Relaxed crystal structures

VO2 (C2/m), relaxed in PBE:
{"group": "C2/m", "cell": {"a": 11.992, "b": 3.713, "c": 6.436, "beta": 106.91}, "sites": [["V", "4i", 0.1004, 0, 0.2028], ["V", "4i", 0.1964, 0, 0.779], ["O", "4i", 0.0589, 0, 0.8682], ["O", "4i", 0.1372, 0, 0.5065], ["O", "4i", 0.2676, 0, 0.158], ["O", "4i", 0.3652, 0, 0.7954]]}

VO2 (P42/mnm), relaxed in PBE:
{"group": "P4_2/mnm", "cell": {"a": 4.583, "c": 2.838}, "sites": [["V", "2a", 0, 0, 0], ["O", "4f", 0.2999, 0.2999, 0]]}

VO2 (P21/c), relaxed in PBE:
{"group": "P2_1/c", "cell": {"a": 4.779, "b": 4.822, "c": 4.965, "beta": 101.57}, "sites": [["V", "4e", 0.277, 0.0541, 0.2067], ["O", "4e", 0.0673, 0.3292, 0.3517], ["O", "4e", 0.4446, 0.7588, 0.4774]]}

VO2 (Pca21), relaxed in PBE:
{"group": "Pca2_1", "cell": {"a": 4.9, "b": 4.674, "c": 4.726}, "sites": [["V", "4a", 0.051, 0.267, 0.25], ["O", "4a", 0.3669, 0.0679, 0.1076], ["O", "4a", 0.2441, 0.546, 0.0007]]}

VO2 (Pnma), relaxed in PBE:
{"group": "Pnma", "cell": {"a": 5.018, "b": 2.894, "c": 10.899}, "sites": [["V", "4c", 0.2447, 0.25, 0.0216], ["O", "4c", 0.4082, 0.25, 0.4145], ["O", "4c", -0.0706, 0.75, 0.4055]]}

VO2 (P42/nmc), relaxed in PBE:
{"group": "P4_2/nmc", "origin": 2, "cell": {"a": 3.119, "c": 8.825}, "sites": [["V", "2a", 0.75, 0.25, 0.75], ["O", "4d", 0.25, 0.25, 0.3514]]}

VO2 (Pa-3), relaxed in PBE:
{"group": "Pa-3", "cell": {"a": 4.795}, "sites": [["V", "4a", 0, 0, 0], ["O", "8c", 0.345, 0.345, 0.345]]}

VO2 (Pmn21), relaxed in PBE:
{"group": "Pmn2_1", "cell": {"a": 2.977, "b": 4.793, "c": 3.758}, "sites": [["V", "2a", 0, 0.2661, 0], ["O", "2a", 0, 0.926, 0.3044], ["O", "2a", 0, 0.44, 0.4766]]}

VO2 (P21/c), relaxed in PBE:
{"group": "P2_1/c", "cell": {"a": 5.689, "b": 4.582, "c": 5.395, "beta": 121.92}, "sites": [["V", "4e", 0.2471, 0.9927, 0.0145], ["O", "4e", 0.1018, 0.2027, 0.2045], ["O", "4e", 0.4005, 0.697, 0.303]]}

VO2 (Pnma), relaxed in PBE:
{"group": "Pnma", "cell": {"a": 9.613, "b": 3.04, "c": 3.715}, "sites": [["V", "4c", 0.3827, 0.25, 0.2719], ["O", "4c", 0.213, 0.25, 0.5903], ["O", "4c", 0.4701, 0.25, 0.7419]]}
